Relaxed crystal structures

ScAlN2 (Pna21), relaxed in r2SCAN+rVV10:
{"group": "Pna2_1", "cell": {"a": 5.756, "b": 6.765, "c": 4.951}, "sites": [["Sc", "4a", 0.0928, 0.1241, 0], ["Al", "4a", 0.0756, 0.6264, 0.0186], ["N", "4a", 0.0604, 0.6093, 0.3989], ["N", "4a", 0.0994, 0.141, 0.4345]]}

LaAcN2 (R-3m), relaxed in r2SCAN+rVV10:
{"group": "R-3m", "cell": {"a": 3.819, "c": 18.733}, "sites": [["Ac", "3a", 0, 0, 0], ["La", "3b", 0, 0, 0.5], ["N", "6c", 0, 0, 0.2471]]}

LaAcN2 (Cm), relaxed in r2SCAN+rVV10:
{"group": "Cm", "cell": {"a": 6.544, "b": 3.879, "c": 6.55, "beta": 107.32}, "sites": [["Ac", "2a", 0, 0, 0], ["La", "2a", 0.4964, 0, 0.5009], ["N", "2a", 0.2857, 0, 0.7806], ["N", "2a", 0.791, 0, 0.2983]]}

MgThN2 (R-3m), relaxed in r2SCAN+rVV10:
{"group": "R-3m", "cell": {"a": 3.577, "c": 15.879}, "sites": [["Th", "3a", 0, 0, 0], ["Mg", "3b", 0, 0, 0.5], ["N", "6c", 0, 0, 0.2508]]}

LaAcN2 (Pmn21), relaxed in r2SCAN+rVV10:
{"group": "Pmn2_1", "cell": {"a": 3.892, "b": 10.524, "c": 3.891}, "sites": [["Ac", "2a", 0, 0.1305, 0], ["La", "2a", 0, 0.6199, -0.0094], ["N", "2a", 0, 0.3809, 0.0926], ["N", "2a", 0, 0.8665, 0.0626]]}

LaAcN2 (Pc), no spin, relaxed in r2SCAN+rVV10:
{"group": "Pn", "cell": {"a": 3.891, "b": 10.532, "c": 3.891, "beta": 88.05}, "sites": [["Ac", "2a", 0, 0.1306, 0], ["La", "2a", 0.0022, 0.6199, -0.0092], ["N", "2a", 0.0223, 0.3808, 0.0899], ["N", "2a", 0.0231, 0.866, 0.0616]]}

LaAcN2 (Pc), relaxed in r2SCAN+rVV10:
{"group": "Pn", "cell": {"a": 3.891, "b": 10.53, "c": 3.891, "beta": 88.16}, "sites": [["Ac", "2a", 0, 0.1306, 0], ["La", "2a", 0.0021, 0.6199, -0.0092], ["N", "2a", 0.0209, 0.3808, 0.0903], ["N", "2a", 0.0217, 0.8661, 0.0617]]}

LaYN2 (P4/nmm), relaxed in r2SCAN+rVV10:
{"group": "P4/nmm", "origin": 2, "cell": {"a": 3.592, "c": 10.307}, "sites": [["La", "2c", 0.25, 0.25, 0.1385], ["Y", "2c", 0.25, 0.25, 0.6158], ["N", "2c", 0.25, 0.25, 0.3839], ["N", "2c", 0.25, 0.25, 0.8485]]}

LaAlN2 (Pmmn), no spin, relaxed in r2SCAN+rVV10:
{"group": "Pmmn", "origin": 2, "cell": {"a": 3.942, "b": 3.553, "c": 7.482}, "sites": [["La", "2a", 0.25, 0.25, 0.8275], ["Al", "2a", 0.25, 0.25, 0.4178], ["N", "2b", 0.25, 0.75, 0.5401], ["N", "2a", 0.25, 0.25, 0.1554]]}

LaAcN2 (Pna21), relaxed in r2SCAN+rVV10:
{"group": "Pna2_1", "cell": {"a": 7.322, "b": 8.439, "c": 5.989}, "sites": [["Ac", "4a", 0.0876, 0.1246, 0], ["La", "4a", 0.0797, 0.6253, 0.0027], ["N", "4a", 0.076, 0.62, 0.41], ["N", "4a", 0.0905, 0.1303, 0.4288]]}

LaAcN2 (Pmm2), relaxed in r2SCAN+rVV10:
{"group": "Pmm2", "cell": {"a": 3.899, "b": 5.243, "c": 3.9}, "sites": [["Ac", "1a", 0, 0, 0], ["La", "1d", 0.5, 0.5, 0.4954], ["N", "1c", 0.5, 0, 0.557], ["N", "1b", 0, 0.5, 0.111]]}
